Relaxed crystal structures

Y3NiGa10 (Pmmm), relaxed in r2SCAN:
{"group": "Pmmm", "cell": {"a": 4.138, "b": 4.181, "c": 15.108}, "sites": [["Y", "1a", 0, 0, 0], ["Y", "2r", 0, 0.5, 0.2478], ["Ni", "1g", 0, 0.5, 0.5], ["Ga", "2q", 0, 0, 0.4144], ["Ga", "2s", 0.5, 0, 0.1563], ["Ga", "2s", 0.5, 0, 0.3136], ["Ga", "2t", 0.5, 0.5, 0.0796], ["Ga", "2t", 0.5, 0.5, 0.4135]]}

YZr (Pbcm), relaxed in r2SCAN:
{"group": "Pbcm", "cell": {"a": 7.722, "b": 5.608, "c": 5.26}, "sites": [["Y", "4d", 0.1574, 0.0279, 0.25], ["Zr", "4d", 0.4129, 0.5771, 0.25]]}

YZr (Pbcm), relaxed in PBEsol:
{"group": "Pbcm", "cell": {"a": 7.334, "b": 5.555, "c": 5.254}, "sites": [["Y", "4d", 0.1539, 0.0411, 0.25], ["Zr", "4d", 0.4079, 0.5801, 0.25]]}

Y2HgTe (Cmcm), relaxed in r2SCAN:
{"group": "Cmcm", "cell": {"a": 4.259, "b": 23.714, "c": 4.424}, "sites": [["Y", "4c", 0, 0.0631, 0.25], ["Y", "4c", 0, 0.3275, 0.25], ["Hg", "4c", 0, 0.4564, 0.25], ["Te", "4c", 0, 0.1935, 0.25]]}

Y2AlGe2Si (Pnma), relaxed in r2SCAN:
{"group": "Pnma", "cell": {"a": 6.785, "b": 4.194, "c": 17.575}, "sites": [["Y", "4c", 0.1715, 0.25, 0.2027], ["Y", "4c", 0.1632, 0.25, 0.4163], ["Al", "4c", 0.4502, 0.25, 0.5611], ["Ge", "4c", 0.0297, 0.25, 0.6763], ["Ge", "4c", 0.1412, 0.25, 0.8135], ["Si", "4c", 0.2422, 0.25, 0.0341]]}
